Relaxed structures from a DFT study of the intrinsic stacking fault on (111) in a random zinc-blende GaAs0.5P0.5 alloy

They can include metastable forms and reference structures, such as a clean host or a free molecule. Learned potentials proposed many of the starting structures, and made any amorphous part.

The alloy (36 As, 72 Ga and 36 P atoms), relaxed in r2SCAN:
144
Lattice="11.7902 -6.8071 0 0 13.6142 0 0 -2.269 19.2858" pbc="T T T"
Ga 1.905 1.168 0.343
Ga 9.8 -5.674 0.392
Ga 11.761 -2.327 0.353
Ga 5.906 1.144 0.393
Ga 9.835 1.201 0.376
Ga 3.868 4.559 0.355
Ga 7.898 4.583 0.44
Ga 11.742 4.595 0.357
Ga 2.017 7.902 0.409
Ga 5.902 7.862 0.427
Ga 3.955 -2.269 0.463
Ga 7.927 -2.317 0.455
P 9.777 -5.676 2.777
P 3.971 -2.3 2.824
P 7.855 -2.309 2.83
As 11.757 -2.272 2.793
As 1.95 1.124 2.783
As 5.924 1.124 2.822
As 9.819 1.143 2.82
As 3.946 4.575 2.791
P 7.866 4.582 2.827
As 11.773 4.561 2.793
P 1.999 7.944 2.774
P 5.909 7.938 2.809
Ga 7.854 -4.551 3.604
Ga 11.715 -4.58 3.577
Ga 2.027 -1.183 3.579
Ga 5.915 -1.193 3.625
Ga 9.752 -1.164 3.648
Ga 3.931 2.28 3.598
Ga 1.959 5.723 3.583
Ga 5.942 5.715 3.637
Ga 9.78 5.72 3.628
Ga 0.066 9.057 3.568
Ga 3.944 9.053 3.552
Ga 7.867 2.354 3.656
As 11.728 -4.55 6.007
P 7.859 -4.55 5.992
As 1.978 -1.157 6.019
P 5.939 -1.139 5.997
P 9.77 -1.141 6.023
As 3.981 2.269 6.028
P 7.859 2.289 6.025
As 11.78 2.272 6.008
As 1.967 5.673 6.012
P 5.933 5.677 6.025
P 9.779 5.695 5.998
As 3.954 9.061 6.001
Ga 11.736 -6.85 6.797
Ga 5.95 -3.38 6.757
Ga 9.747 -3.378 6.825
Ga 3.999 -0.039 6.811
Ga 7.852 0.028 6.803
Ga 11.723 -0.037 6.789
Ga 1.954 3.369 6.794
Ga 5.966 3.448 6.847
Ga 9.776 3.454 6.762
Ga 3.992 6.773 6.85
Ga 7.855 6.825 6.817
Ga 1.977 10.185 6.897
As 11.767 -6.816 9.234
As 5.906 -3.41 9.194
P 9.786 -3.404 9.2
P 7.844 0.015 9.187
As 11.783 -0.01 9.218
As 1.966 3.405 9.222
P 5.927 3.432 9.226
As 9.806 3.437 9.207
P 3.954 6.8 9.219
P 7.846 6.806 9.197
As 3.964 -0.004 9.253
P 1.979 10.192 9.267
Ga 9.751 -5.649 10
Ga 11.729 -2.315 10.013
Ga 7.887 -2.229 9.988
Ga 9.77 1.129 9.971
Ga 5.955 1.186 10.049
Ga 3.978 4.555 9.99
Ga 2.017 7.941 10.031
Ga 5.909 7.896 9.98
Ga 3.914 -2.306 10.072
Ga 1.963 1.132 10.081
Ga 7.824 4.591 10.058
Ga 0.037 11.312 10.076
P 3.911 -2.265 12.45
As 7.843 -2.248 12.441
P 5.895 1.165 12.438
As 9.818 1.177 12.412
As 3.944 4.511 12.442
As 5.89 7.932 12.436
P 1.972 7.966 12.415
As 9.826 -5.701 12.46
P 1.975 1.1 12.462
As 0.004 4.515 12.465
P 7.858 4.547 12.453
P 0.022 11.352 12.455
Ga 3.944 0.003 13.187
Ga 7.822 0.052 13.237
Ga 9.833 3.481 13.216
Ga 0.038 6.849 13.213
Ga 3.875 6.82 13.228
Ga 1.961 10.213 13.206
Ga 5.841 -3.382 13.263
Ga 9.806 -3.416 13.326
Ga 0.055 -0.033 13.278
Ga 1.981 3.32 13.29
Ga 5.952 3.393 13.286
Ga 7.849 6.751 13.317
P 5.921 -3.427 15.644
As 3.928 0.016 15.646
P 11.776 -6.781 15.675
P 9.825 -3.452 15.693
As 7.859 -0.009 15.676
As 11.789 -0.009 15.664
P 1.969 3.37 15.676
P 5.896 3.427 15.678
As 9.803 3.452 15.678
As 3.947 6.786 15.671
P 7.866 6.799 15.698
As 1.963 10.231 15.659
Ga 4.003 -2.297 16.442
Ga 7.87 -2.337 16.435
Ga 0.003 4.474 16.422
Ga 5.946 7.957 16.448
Ga 9.813 -5.697 16.479
Ga 1.913 1.144 16.483
Ga 5.901 1.197 16.46
Ga 9.821 1.157 16.526
Ga 3.92 4.477 16.487
Ga 7.798 4.572 16.525
Ga 11.782 4.619 16.508
Ga 1.978 7.942 16.494
P 9.825 -5.713 18.868
As 3.918 -2.265 18.875
As 7.881 -2.296 18.873
P 1.934 1.14 18.855
As 5.902 1.176 18.889
P 9.814 1.178 18.895
As 0.01 4.523 18.86
P 3.942 4.521 18.869
P 7.861 4.537 18.903
P 11.752 4.574 18.874
As 1.961 7.947 18.92
As 5.925 7.908 18.9

The alloy (36 As, 72 Ga and 36 P atoms), relaxed in r2SCAN:
144
Lattice="11.7902 -6.8071 0 0 13.6142 0 1.965 1.1345 19.2863" pbc="T T T"
Ga 1.903 1.17 0.342
Ga 11.762 -2.327 0.355
Ga 5.91 1.14 0.391
Ga 9.832 1.201 0.386
Ga 3.868 4.558 0.35
Ga 7.9 4.585 0.443
Ga 11.743 4.592 0.358
Ga 2.015 7.907 0.41
Ga 5.904 7.86 0.424
Ga 9.799 7.942 0.384
Ga 7.928 -2.312 0.451
Ga 3.949 11.343 0.467
P 7.854 -2.31 2.827
As 11.756 -2.275 2.794
As 1.947 1.121 2.782
As 5.922 1.119 2.821
As 9.814 1.141 2.827
As 3.944 4.572 2.787
P 7.863 4.58 2.829
As 11.772 4.556 2.793
P 1.997 7.944 2.775
P 5.909 7.934 2.807
P 9.776 7.935 2.772
P 3.967 11.31 2.826
Ga 11.713 -4.582 3.576
Ga 5.914 -1.197 3.626
Ga 9.753 -1.166 3.65
Ga 11.854 2.247 3.57
Ga 3.93 2.279 3.594
Ga 1.958 5.722 3.581
Ga 5.94 5.713 3.638
Ga 9.779 5.718 3.629
Ga 3.945 9.05 3.552
Ga 7.854 9.062 3.6
Ga 2.024 12.428 3.581
Ga 7.862 2.353 3.659
As 11.729 -4.548 6.005
P 5.942 -1.137 5.998
P 9.774 -1.137 6.024
As 3.982 2.273 6.025
P 7.856 2.292 6.027
As 11.781 2.273 6.009
As 1.968 5.678 6.01
P 5.932 5.679 6.027
P 9.78 5.695 5.999
As 3.959 9.064 6
P 7.862 9.068 5.989
As 1.979 12.457 6.021
Ga 9.749 -3.375 6.823
Ga 4 -0.037 6.804
Ga 7.856 0.031 6.802
Ga 11.725 -0.033 6.794
Ga 1.954 3.373 6.79
Ga 9.776 3.451 6.764
Ga 3.99 6.777 6.848
Ga 7.855 6.829 6.812
Ga 11.736 6.767 6.797
Ga 5.954 10.236 6.762
Ga 5.964 3.45 6.854
Ga 1.98 10.18 6.897
P 9.786 -3.401 9.196
As 3.964 -0.004 9.244
P 7.851 0.014 9.185
As 11.786 -0.009 9.227
As 1.964 3.409 9.218
P 5.924 3.43 9.236
As 9.805 3.424 9.209
P 3.948 6.8 9.217
P 7.843 6.809 9.19
As 11.765 6.799 9.233
As 5.908 10.202 9.201
P 1.981 10.179 9.266
Ga 11.727 -2.313 10.016
Ga 7.891 -2.225 9.989
Ga 9.772 1.117 9.994
Ga 5.961 1.174 10.045
Ga 3.972 4.563 9.995
Ga 7.83 4.596 10.049
Ga 5.901 7.888 9.979
Ga 9.745 7.971 9.994
Ga 1.968 1.137 10.07
Ga 11.83 4.498 10.058
Ga 2.017 7.932 10.057
Ga 3.907 11.31 10.062
As 7.851 -2.242 12.442
P 1.982 1.111 12.45
P 5.905 1.144 12.432
As 9.823 1.159 12.444
As 3.934 4.525 12.448
P 11.82 4.538 12.428
P 7.869 4.556 12.438
As 5.877 7.923 12.435
P 3.901 11.354 12.435
As 11.79 -2.291 12.469
As 9.821 7.925 12.451
P 1.976 7.953 12.453
Ga 3.942 0.004 13.183
Ga 5.954 3.386 13.218
Ga 9.845 3.481 13.195
Ga 11.847 6.773 13.215
Ga 1.961 10.214 13.208
Ga 5.836 10.235 13.212
Ga 9.807 -3.41 13.341
Ga 7.821 0.042 13.29
Ga 11.836 0.022 13.276
Ga 1.972 3.328 13.298
Ga 3.883 6.819 13.302
Ga 7.846 6.765 13.312
As 3.936 0.026 15.644
As 9.832 3.405 15.648
P 9.828 -3.402 15.714
P 7.888 -0.016 15.663
P 11.805 -0.04 15.66
P 1.944 3.421 15.686
As 5.896 3.417 15.667
P 3.919 6.79 15.684
P 7.843 6.826 15.694
As 11.774 6.837 15.677
As 1.956 10.195 15.662
As 5.916 10.191 15.66
Ga 9.85 1.076 16.415
Ga 1.96 7.883 16.441
Ga 11.78 -2.282 16.476
Ga 7.907 -2.249 16.458
Ga 5.967 1.107 16.457
Ga 1.96 1.206 16.509
Ga 3.873 4.553 16.474
Ga 7.873 4.596 16.465
Ga 11.785 4.553 16.538
Ga 5.875 7.889 16.495
Ga 9.763 7.972 16.51
Ga 3.943 11.347 16.476
P 3.898 4.546 18.85
As 7.887 -2.301 18.907
P 11.791 -2.303 18.865
As 5.882 1.138 18.885
As 9.852 1.111 18.859
P 1.927 1.168 18.874
As 7.872 4.577 18.893
P 11.778 4.578 18.903
As 1.971 7.929 18.874
P 5.905 7.928 18.874
P 9.828 7.938 18.893
As 3.925 11.352 18.907

The alloy (36 As, 72 Ga and 36 P atoms), relaxed in r2SCAN:
144
Lattice="11.7902 -6.8071 0 0 13.6142 0 -1.965 1.1345 19.2859" pbc="T T T"
Ga 1.907 1.169 0.335
Ga 5.905 1.146 0.392
Ga 9.834 1.196 0.385
Ga -0.031 4.484 0.35
Ga 3.872 4.558 0.351
Ga 7.895 4.587 0.439
Ga 11.746 4.592 0.359
Ga 2.012 7.905 0.412
Ga 5.904 7.865 0.428
Ga 9.798 7.941 0.387
Ga 3.952 -2.271 0.465
Ga 7.922 -2.314 0.461
P 7.856 -2.311 2.833
As 1.952 1.12 2.777
As 5.924 1.122 2.821
As 9.821 1.139 2.826
As -0.033 4.534 2.791
As 3.949 4.57 2.788
P 7.865 4.581 2.826
P 2 7.942 2.776
P 5.911 7.936 2.81
P 9.778 7.935 2.774
P 3.972 11.311 2.825
As -0.014 11.364 2.794
Ga 5.916 -1.195 3.626
Ga -0.074 2.225 3.574
Ga 3.93 2.278 3.597
Ga 1.961 5.72 3.581
Ga 5.942 5.713 3.639
Ga 9.78 5.718 3.628
Ga 0.068 9.056 3.571
Ga 3.946 9.052 3.552
Ga 7.855 9.062 3.604
Ga 2.028 12.429 3.58
Ga 9.754 -1.165 3.651
Ga 7.866 2.353 3.656
P 5.941 -1.136 5.998
P 9.771 -1.136 6.024
As -0.064 2.26 6.005
As 3.976 2.271 6.027
P 7.856 2.29 6.025
As 1.964 5.676 6.011
P 5.929 5.678 6.027
P 9.776 5.695 6
As -0.008 9.083 6.009
As 3.955 9.065 5.999
P 7.857 9.069 5.99
As 1.977 12.457 6.02
Ga 5.95 -3.377 6.76
Ga 9.745 -3.373 6.821
Ga 4 -0.04 6.805
Ga 7.854 0.031 6.806
Ga 1.951 3.372 6.798
Ga 5.961 3.445 6.85
Ga 9.776 3.449 6.762
Ga -0.068 6.777 6.792
Ga 3.988 6.778 6.845
Ga 7.85 6.83 6.814
Ga -0.057 13.573 6.795
Ga 1.98 10.183 6.902
As 5.907 -3.409 9.199
P 9.782 -3.397 9.193
As 3.971 -0.012 9.244
P 7.851 0.011 9.193
As 1.966 3.408 9.227
P 5.924 3.423 9.229
As 9.81 3.419 9.205
As -0.006 6.802 9.222
P 3.95 6.804 9.212
P 7.841 6.812 9.193
As -0.022 13.603 9.231
P 1.987 10.183 9.274
Ga 7.885 -2.228 9.999
Ga 9.771 1.116 10.003
Ga -0.068 4.5 10.01
Ga 3.981 4.569 9.988
Ga 7.831 4.59 10.031
Ga 5.897 7.898 9.982
Ga 9.75 7.975 9.986
Ga 1.978 1.125 10.065
Ga 5.959 1.17 10.053
Ga 2.017 7.932 10.051
Ga 0.04 11.301 10.062
Ga 3.916 11.309 10.082
P 1.998 1.091 12.442
P 5.903 1.137 12.444
As 3.948 4.536 12.438
P 7.868 4.547 12.412
As 5.869 7.939 12.441
As 9.823 7.934 12.439
P 1.972 7.952 12.444
P 0.029 11.337 12.434
As 7.838 -2.248 12.457
As 9.82 1.157 12.456
As -0.01 4.526 12.459
P 3.915 11.347 12.462
Ga 3.951 -0.008 13.231
Ga 1.974 3.326 13.22
Ga 5.963 3.383 13.21
Ga 9.833 3.483 13.2
Ga 1.967 10.204 13.206
Ga 0.055 13.58 13.197
Ga 9.801 -3.403 13.343
Ga 7.819 0.034 13.304
Ga 0.05 6.836 13.284
Ga 3.876 6.832 13.304
Ga 7.843 6.756 13.255
Ga 5.841 10.232 13.293
P 3.972 -0.024 15.625
P 5.896 -3.399 15.683
P 9.794 -3.371 15.718
As 0.005 0.023 15.652
P 7.859 -0.038 15.678
As 1.956 3.408 15.667
As 5.912 3.387 15.659
As 9.816 3.407 15.656
P 0.007 6.796 15.673
P 3.905 6.838 15.688
As 7.83 6.833 15.704
As 1.992 10.188 15.657
Ga 3.983 -2.248 16.447
Ga 2.048 1.095 16.443
Ga 5.91 1.069 16.438
Ga 9.825 1.083 16.414
Ga 3.941 4.596 16.438
Ga 9.815 -5.6 16.509
Ga 7.832 -2.278 16.487
Ga -0.054 4.562 16.481
Ga 1.948 7.894 16.511
Ga 5.822 7.983 16.509
Ga 0.017 11.346 16.477
Ga 7.854 4.548 16.554
P 9.787 -5.639 18.874
P 7.852 -2.302 18.873
As 1.957 1.134 18.875
As 5.915 1.109 18.875
As 9.833 1.123 18.854
P -0.031 4.55 18.854
As 3.941 4.579 18.874
P 7.847 4.577 18.914
P 1.974 7.93 18.884
P 5.893 7.944 18.892
As -0.002 11.349 18.909
As 3.958 11.315 18.9

The alloy (36 As, 72 Ga and 36 P atoms), relaxed in r2SCAN:
144
Lattice="11.7902 -6.8071 0 0 13.6142 0 1.965 1.1345 19.286" pbc="T T T"
Ga 1.897 1.171 0.34
Ga 7.923 -2.314 0.448
Ga 11.766 -2.324 0.359
Ga 5.897 1.135 0.397
Ga 9.834 1.201 0.394
Ga 3.873 4.563 0.359
Ga 7.9 4.584 0.436
Ga 11.746 4.588 0.354
Ga 2.029 7.912 0.411
Ga 5.915 7.865 0.433
Ga 9.8 7.944 0.404
Ga 3.949 11.341 0.475
P 7.853 -2.311 2.826
As 11.76 -2.273 2.799
As 1.946 1.124 2.781
As 5.917 1.119 2.826
As 9.818 1.142 2.833
As 3.949 4.577 2.794
P 7.865 4.58 2.824
As 11.775 4.554 2.789
P 2.004 7.947 2.777
P 5.917 7.937 2.814
P 9.779 7.938 2.787
P 3.97 11.311 2.831
Ga 11.716 -4.579 3.587
Ga 5.915 -1.197 3.629
Ga 9.751 -1.166 3.648
Ga 11.859 2.248 3.574
Ga 3.926 2.281 3.598
Ga 1.962 5.725 3.586
Ga 5.945 5.715 3.641
Ga 9.781 5.715 3.627
Ga 3.95 9.051 3.557
Ga 7.857 9.065 3.613
Ga 2.024 12.43 3.578
Ga 7.861 2.353 3.657
As 11.728 -4.547 6.016
P 5.936 -1.14 6.001
P 9.769 -1.138 6.023
As 3.974 2.271 6.029
P 7.852 2.288 6.027
As 11.78 2.273 6.013
As 1.968 5.677 6.015
P 5.933 5.677 6.029
P 9.778 5.69 5.998
As 3.958 9.063 6.005
P 7.86 9.069 6
As 1.973 12.455 6.017
Ga 9.748 -3.372 6.829
Ga 3.992 -0.039 6.804
Ga 7.85 0.027 6.804
Ga 11.723 -0.035 6.792
Ga 1.953 3.374 6.806
Ga 9.772 3.448 6.768
Ga 7.857 6.826 6.815
Ga 11.733 6.764 6.797
Ga 5.951 10.237 6.771
Ga 5.96 3.446 6.851
Ga 3.994 6.777 6.851
Ga 1.98 10.182 6.899
P 9.791 -3.393 9.202
As 3.952 -0.005 9.244
P 7.842 0.01 9.189
As 11.789 -0.006 9.222
As 1.972 3.414 9.237
P 5.921 3.426 9.231
As 9.802 3.42 9.215
P 3.962 6.809 9.219
P 7.855 6.806 9.194
As 11.766 6.793 9.232
As 5.908 10.207 9.211
P 1.986 10.185 9.27
Ga 11.733 -2.302 10.018
Ga 7.89 -2.227 9.997
Ga 9.769 1.109 9.984
Ga 5.942 1.17 10.036
Ga 3.987 4.574 9.995
Ga 7.821 4.587 10.046
Ga 2.023 7.936 10.039
Ga 5.921 7.895 9.979
Ga 9.758 7.977 9.987
Ga 1.957 1.135 10.072
Ga 11.828 4.491 10.055
Ga 3.907 11.317 10.073
As 7.845 -2.252 12.443
P 1.963 1.105 12.44
P 5.879 1.136 12.409
As 9.813 1.147 12.418
As 3.951 4.54 12.437
P 7.852 4.541 12.423
P 11.81 4.53 12.413
As 5.899 7.931 12.424
As 9.834 7.929 12.43
P 1.98 7.956 12.416
P 3.905 11.358 12.438
As 11.796 -2.278 12.461
Ga 5.838 -1.103 13.231
Ga 3.914 2.215 13.188
Ga 7.799 2.295 13.185
Ga 11.837 2.298 13.175
Ga 9.835 5.602 13.183
Ga 3.901 9.107 13.194
Ga 1.95 12.475 13.195
Ga 11.843 -4.577 13.297
Ga 9.822 -1.129 13.312
Ga 1.979 5.731 13.272
Ga 5.946 5.653 13.302
Ga 7.863 9.073 13.307
P 5.913 -1.15 15.619
As 3.906 2.278 15.645
As 7.838 2.256 15.63
As 11.798 2.251 15.63
As 9.817 5.696 15.641
As 3.969 9.064 15.641
P 11.772 -4.513 15.683
P 9.828 -1.174 15.68
P 1.956 5.663 15.661
P 5.895 5.693 15.682
P 7.878 9.085 15.687
As 1.96 12.496 15.658
Ga 7.857 -2.274 16.426
Ga 5.874 1.065 16.436
Ga 9.821 1.065 16.428
Ga 1.984 7.893 16.445
Ga 3.988 11.372 16.445
Ga 11.791 -2.269 16.472
Ga 1.895 1.18 16.505
Ga 11.776 4.53 16.524
Ga 3.93 4.596 16.463
Ga 7.818 4.556 16.455
Ga 5.967 7.93 16.489
Ga 9.829 8.001 16.495
P 13.705 -5.641 18.88
As 7.879 -2.303 18.893
P 11.794 -2.303 18.872
As 5.868 1.129 18.88
As 9.847 1.114 18.877
P 3.906 4.554 18.851
As 7.866 4.571 18.894
P 11.778 4.574 18.9
As 1.98 7.934 18.884
P 5.923 7.934 18.88
P 9.839 7.943 18.893
As 3.934 11.354 18.894

The alloy (36 As, 72 Ga and 36 P atoms), relaxed in r2SCAN:
144
Lattice="11.7902 -6.8071 0 0 13.6142 0 -1.965 1.1345 19.2858" pbc="T T T"
Ga -0.025 4.483 0.347
Ga 11.742 4.594 0.35
Ga 5.896 1.147 0.389
Ga 1.896 1.173 0.354
Ga 9.83 1.201 0.389
Ga 3.877 4.553 0.356
Ga 7.898 4.578 0.448
Ga 2.018 7.905 0.423
Ga 5.919 7.857 0.427
Ga 9.809 7.94 0.397
Ga 3.947 -2.268 0.46
Ga 7.926 -2.313 0.47
P 7.856 -2.31 2.84
As 1.942 1.124 2.792
As 5.916 1.124 2.821
As 9.817 1.143 2.83
As -0.03 4.533 2.791
As 3.95 4.57 2.792
P 7.863 4.577 2.832
P 2 7.945 2.784
P 5.918 7.934 2.81
P 9.782 7.936 2.783
P 3.968 11.314 2.82
As -0.018 11.364 2.787
Ga 3.951 9.053 3.55
Ga 5.912 -1.194 3.625
Ga -0.077 2.231 3.59
Ga 3.926 2.279 3.603
Ga 1.962 5.72 3.584
Ga 5.943 5.713 3.642
Ga 9.78 5.716 3.629
Ga 0.066 9.058 3.574
Ga 7.859 9.062 3.611
Ga 2.023 12.428 3.578
Ga 9.757 -1.165 3.651
Ga 7.861 2.35 3.66
P 5.939 -1.138 5.998
P 9.775 -1.138 6.025
As -0.059 2.261 6.019
As 3.977 2.27 6.033
P 7.855 2.287 6.029
As 1.971 5.677 6.014
P 5.936 5.676 6.03
P 9.78 5.69 6
As -0.007 9.081 6.013
As 3.961 9.065 5.998
P 7.865 9.067 5.998
As 1.976 12.455 6.017
Ga 5.955 -3.378 6.764
Ga 9.75 -3.372 6.832
Ga 3.995 -0.041 6.807
Ga 7.853 0.026 6.802
Ga 1.955 3.376 6.808
Ga 9.774 3.447 6.769
Ga -0.064 6.773 6.793
Ga 3.996 6.778 6.846
Ga 7.858 6.826 6.817
Ga -0.056 13.571 6.798
Ga 5.962 3.446 6.853
Ga 1.982 10.182 6.898
As 5.907 -3.408 9.204
P 9.788 -3.393 9.206
As 3.95 -0.006 9.247
P 7.842 0.009 9.187
As 1.967 3.417 9.239
P 5.917 3.425 9.233
As 9.799 3.418 9.215
As -0.005 6.804 9.224
P 3.96 6.81 9.214
P 7.849 6.807 9.196
As -0.03 13.599 9.233
P 1.982 10.187 9.269
Ga 7.887 -2.227 9.996
Ga 9.765 1.109 9.99
Ga 5.944 1.167 10.035
Ga -0.061 4.509 10.022
Ga 3.984 4.577 9.996
Ga 7.819 4.587 10.042
Ga 2.024 7.937 10.033
Ga 5.917 7.897 9.98
Ga 9.753 7.975 9.992
Ga 1.954 1.136 10.066
Ga 0.032 11.297 10.058
Ga 3.91 11.312 10.069
As 7.844 -2.25 12.443
P 1.964 1.106 12.43
P 5.888 1.132 12.408
As 9.811 1.147 12.427
As 3.953 4.546 12.439
P 7.854 4.541 12.416
As 5.897 7.934 12.427
As 9.828 7.929 12.436
P 1.986 7.956 12.408
P 0.016 11.334 12.417
P 3.915 11.349 12.435
As 0.004 4.537 12.465
Ga 5.84 -1.106 13.241
Ga 3.922 2.213 13.168
Ga 7.799 2.304 13.196
Ga 9.828 5.601 13.193
Ga 0.055 9.096 13.172
Ga 3.897 9.102 13.21
Ga 1.959 12.469 13.17
Ga 7.857 -4.533 13.312
Ga 9.813 -1.129 13.326
Ga 0.052 2.234 13.285
Ga 1.978 5.741 13.274
Ga 5.958 5.655 13.296
P 5.912 -1.153 15.634
As 1.976 -1.128 15.621
As 3.919 2.276 15.618
As 7.835 2.272 15.645
As 0.022 9.04 15.626
P 7.863 -4.519 15.693
P 9.814 -1.17 15.696
P -0.02 2.298 15.666
P 1.958 5.681 15.664
P 5.911 5.695 15.674
As 9.802 5.691 15.656
As 3.96 9.056 15.665
Ga 5.876 1.065 16.441
Ga 9.82 1.08 16.426
Ga 1.906 1.169 16.438
Ga 3.941 4.598 16.407
Ga 9.82 -5.602 16.472
Ga 7.846 -2.274 16.476
Ga 3.984 -2.248 16.46
Ga 0.005 4.545 16.455
Ga 7.803 4.56 16.522
Ga 1.984 7.894 16.517
Ga 5.961 7.92 16.502
Ga 0.003 11.331 16.463
P -0.022 4.546 18.847
P 9.788 -5.638 18.86
P 7.854 -2.303 18.874
As 1.934 1.145 18.881
As 5.911 1.107 18.886
As 9.834 1.129 18.872
As 3.943 4.578 18.861
P 7.841 4.578 18.9
P 1.983 7.928 18.897
P 5.919 7.93 18.898
As -0.004 11.345 18.906
As 3.961 11.312 18.915

The alloy (36 As, 72 Ga and 36 P atoms), relaxed in r2SCAN:
144
Lattice="11.7902 -6.8071 0 0 13.6142 0 0 -2.269 19.2858" pbc="T T T"
Ga 3.872 4.566 0.34
Ga 9.802 -5.671 0.398
Ga 3.954 -2.272 0.45
Ga 11.76 -2.311 0.361
Ga 5.901 1.138 0.416
Ga 1.9 1.167 0.351
Ga 9.833 1.2 0.384
Ga 7.898 4.569 0.435
Ga 11.742 4.578 0.355
Ga 2.019 7.908 0.425
Ga 5.906 7.862 0.445
Ga 7.926 -2.305 0.453
P 9.779 -5.675 2.783
P 3.969 -2.303 2.814
P 7.854 -2.306 2.829
As 11.757 -2.267 2.8
As 1.946 1.121 2.789
As 5.92 1.118 2.839
As 9.818 1.14 2.826
As 11.773 4.549 2.79
As 3.95 4.577 2.781
P 7.864 4.574 2.824
P 2 7.944 2.787
P 5.913 7.936 2.822
Ga 11.715 -4.576 3.584
Ga 7.857 -4.547 3.609
Ga 2.025 -1.189 3.575
Ga 5.911 -1.2 3.631
Ga 3.927 2.285 3.597
Ga 1.964 5.721 3.587
Ga 5.945 5.712 3.64
Ga 9.78 5.715 3.624
Ga 0.064 9.053 3.578
Ga 3.947 9.055 3.556
Ga 9.751 -1.163 3.654
Ga 7.866 2.351 3.661
P 7.862 -4.542 5.998
As 11.73 -4.543 6.014
As 1.976 -1.158 6.014
P 5.937 -1.139 6.003
P 9.77 -1.135 6.027
As 3.975 2.276 6.028
P 7.856 2.29 6.029
As 11.78 2.275 6.016
As 1.97 5.679 6.017
P 5.934 5.678 6.027
P 9.779 5.693 5.995
As 3.958 9.069 6.004
Ga 11.735 -6.849 6.793
Ga 5.952 -3.377 6.772
Ga 9.749 -3.371 6.831
Ga 3.994 -0.036 6.803
Ga 7.85 0.029 6.806
Ga 11.724 -0.034 6.795
Ga 1.954 3.377 6.808
Ga 5.962 3.447 6.85
Ga 9.774 3.451 6.769
Ga 3.995 6.78 6.849
Ga 7.857 6.827 6.812
Ga 1.979 10.185 6.901
As 11.767 -6.827 9.23
As 5.907 -3.412 9.213
P 9.79 -3.398 9.205
As 3.954 -0.006 9.243
P 7.841 0.009 9.19
As 11.786 -0.009 9.224
As 1.969 3.412 9.239
P 5.921 3.422 9.229
As 9.802 3.419 9.214
P 3.959 6.806 9.217
P 7.852 6.802 9.191
P 1.982 10.185 9.271
Ga 9.758 -5.645 9.984
Ga 11.73 -2.304 10.025
Ga 7.889 -2.228 9.996
Ga 9.767 1.11 9.984
Ga 5.943 1.17 10.04
Ga 3.987 4.572 9.99
Ga 7.82 4.585 10.043
Ga 2.019 7.936 10.037
Ga 5.919 7.889 9.981
Ga 3.907 -2.299 10.069
Ga 1.958 1.132 10.069
Ga 0.034 11.296 10.062
As 9.836 -5.692 12.426
P 3.906 -2.255 12.434
As 7.846 -2.246 12.441
P 1.967 1.105 12.435
P 5.884 1.141 12.416
As 9.812 1.156 12.418
As 3.958 4.539 12.431
P 7.854 4.539 12.42
As 5.899 7.925 12.425
P 1.977 7.96 12.412
P 0.015 11.335 12.424
As 0.005 4.534 12.468
Ga 1.949 -1.139 13.19
Ga 5.836 -1.1 13.231
Ga 3.915 2.217 13.191
Ga 7.804 2.301 13.2
Ga 9.827 5.598 13.197
Ga 0.044 9.101 13.19
Ga 3.899 9.107 13.186
Ga 7.867 -4.539 13.29
Ga 9.818 -1.112 13.315
Ga 0.054 2.225 13.288
Ga 5.954 5.642 13.306
Ga 1.991 5.736 13.26
As 1.958 -1.119 15.649
P 5.91 -1.144 15.618
As 3.91 2.284 15.649
P 1.977 5.67 15.644
As 3.964 9.06 15.63
P 7.88 -4.528 15.664
P 11.773 -4.52 15.67
P 9.824 -1.148 15.682
As 7.845 2.269 15.651
P 5.908 5.675 15.688
As 9.799 5.685 15.661
As 0.002 9.049 15.651
Ga 7.858 -2.277 16.403
Ga 3.983 -2.25 16.432
Ga 5.882 1.075 16.439
Ga 0.013 4.549 16.399
Ga 5.969 7.92 16.441
Ga 9.823 -5.614 16.483
Ga 9.81 1.081 16.496
Ga 1.902 1.177 16.498
Ga 7.81 4.55 16.539
Ga 11.775 4.531 16.517
Ga 3.938 4.6 16.477
Ga 1.989 7.889 16.455
P 9.826 -5.699 18.878
As 3.915 -2.258 18.877
As 7.875 -2.282 18.861
P 1.928 1.146 18.873
As 5.899 1.154 18.882
P 9.811 1.165 18.882
As 0.015 4.539 18.855
P 3.946 4.543 18.872
P 7.864 4.531 18.921
P 11.748 4.56 18.889
As 1.965 7.938 18.9
As 5.931 7.901 18.902
